Relaxed structures from a DFT study of a free-standing (101) film of 8 cation layers cut from polar orthorhombic (Pca21) Hf0.5Zr0.5O2; polar axis c, Hf and Zr in alternate planes, with 1 × (O replaced by N on the positive face and H⁺ added on the negative face) per 37 Å² cell

They can include metastable forms, forms that only their symmetry keeps from distorting, and reference structures, such as a clean host or a free molecule. Many lattices were held, and may come from another functional. Learned potentials proposed many of the starting structures, and made any amorphous part.

A film (1 H, 8 Hf, 1 N, 31 O and 8 Zr atoms), relaxed in r2SCAN+rVV10:
49
Lattice="5.0387 0 0 0 7.3042 0 0 0 28.5" pbc="T T F"
O 2.189 5.895 7.02
O 2.161 2.035 7.577
Zr 1.33 4.144 7.702
O 4.585 3.27 7.754
Hf 1.392 0.172 7.955
O 0.088 5.928 8.412
Zr 3.615 2.311 9.215
O 2.665 0.087 9.462
O 0.293 1.129 9.514
N 2.263 4.041 9.451
Hf 3.716 5.549 9.784
O 4.667 3.903 10.479
O 2.736 2.025 11.248
Zr 1.318 0.345 11.253
O 4.635 6.568 11.382
Hf 1.391 3.706 11.459
O 2.291 5.635 11.47
O 0.381 1.988 12.238
O 2.295 0.198 13.147
Zr 3.691 5.715 13.099
O 2.723 3.692 13.222
O 0.379 4.656 13.172
Hf 3.672 1.817 13.259
O 4.654 0.109 14.056
Zr 1.331 3.819 14.879
O 2.296 1.818 15.047
O 4.639 2.749 14.964
O 2.698 5.596 14.959
Hf 1.332 7.24 15.116
O 0.335 5.507 15.853
Zr 3.683 1.951 16.661
O 0.359 0.848 16.799
O 2.322 3.713 16.76
Hf 3.66 5.328 16.917
O 2.715 7.225 16.878
O 4.686 3.607 17.674
Zr 1.34 0.011 18.511
O 2.653 1.838 18.562
O 4.619 6.269 18.624
O 2.295 5.324 18.69
Hf 1.277 3.5 18.879
O 0.303 1.679 19.501
Zr 3.704 5.432 20.295
Hf 3.582 1.583 20.358
O 0.321 4.426 20.394
O 2.321 7.287 20.377
O 2.849 3.432 20.618
O 4.523 7.161 21.428
H 0.454 7.158 21.48

A film (1 H, 8 Hf, 1 N, 31 O and 8 Zr atoms), relaxed in r2SCAN+rVV10:
49
Lattice="5.0387 0 0 0 7.3042 0 0 0 27.9" pbc="T T F"
O 4.655 2.841 7.007
O 2.162 1.966 7.074
O 2.406 5.766 7.113
Hf 1.359 0.175 7.473
Zr 1.094 4.073 7.5
O 5.013 5.927 7.616
Zr 3.624 2.207 8.597
O 2.652 0.167 9.01
O 0.298 1.016 9
N 2.417 3.871 8.99
Hf 3.59 5.577 9.019
O 4.938 3.933 9.426
Zr 1.29 0.306 10.738
O 4.649 6.446 10.716
O 2.758 2.002 10.762
Hf 1.424 3.67 10.869
O 2.285 5.618 10.853
O 0.342 2.021 11.607
Zr 3.698 5.716 12.464
O 2.311 0.175 12.593
O 2.73 3.713 12.641
O 0.36 4.618 12.555
Hf 3.664 1.818 12.686
O 4.707 0.098 13.39
Zr 1.334 3.832 14.285
O 4.652 2.745 14.389
O 2.71 5.601 14.373
O 2.302 1.823 14.463
Hf 1.343 7.234 14.534
O 0.334 5.51 15.253
Zr 3.686 1.962 16.082
O 0.353 0.842 16.208
O 2.319 3.719 16.175
Hf 3.659 5.332 16.324
O 2.717 7.231 16.296
O 4.686 3.616 17.09
Zr 1.34 0.017 17.926
O 2.651 1.846 17.98
O 4.622 6.272 18.036
O 2.296 5.331 18.103
Hf 1.279 3.508 18.294
O 0.301 1.685 18.911
Zr 3.706 5.438 19.707
Hf 3.582 1.59 19.774
O 0.323 4.432 19.81
O 2.322 7.293 19.792
O 2.851 3.439 20.036
O 4.525 7.167 20.841
H 0.456 7.164 20.893

A film (1 H, 8 Hf, 1 N, 31 O and 8 Zr atoms), relaxed in r2SCAN+rVV10:
49
Lattice="5.0387 0 0 0 7.3042 0 0 0 30" pbc="T T F"
O 2.201 5.907 6.977
O 2.178 2.046 7.54
O 4.603 3.28 7.712
Zr 1.346 4.156 7.663
Hf 1.408 0.183 7.917
O 0.104 5.939 8.373
Zr 3.633 2.324 9.175
O 2.681 0.096 9.425
N 2.281 4.055 9.411
O 0.309 1.138 9.475
Hf 3.735 5.561 9.747
O 4.688 3.912 10.435
Zr 1.336 0.357 11.215
O 2.753 2.04 11.209
O 4.654 6.576 11.346
Hf 1.408 3.716 11.42
O 2.31 5.644 11.438
O 0.397 1.996 12.196
O 2.318 0.215 13.11
O 0.389 4.656 13.127
Zr 3.708 5.728 13.063
Hf 3.695 1.826 13.225
O 2.74 3.701 13.196
O 4.685 0.115 14.013
Zr 1.34 3.823 14.837
O 4.669 2.722 14.926
O 2.712 5.633 14.927
O 2.313 1.82 15.027
Hf 1.346 7.255 15.086
O 0.337 5.507 15.78
Zr 3.685 1.961 16.645
O 2.34 3.754 16.694
O 0.388 0.815 16.8
Hf 3.697 5.342 16.861
O 2.775 7.254 16.889
O 4.688 3.583 17.558
Zr 1.409 0.104 18.515
O 2.636 1.962 18.546
O 2.236 5.362 18.623
O 4.751 6.108 18.643
Hf 1.221 3.476 18.824
O 0.325 1.573 19.469
Zr 3.541 5.431 20.153
O 4.913 3.938 20.336
O 2.802 0.058 20.352
Hf 3.707 2.046 20.499
O 2.455 3.683 20.563
O 4.119 1.654 22.369
H 4.711 2.023 23.023
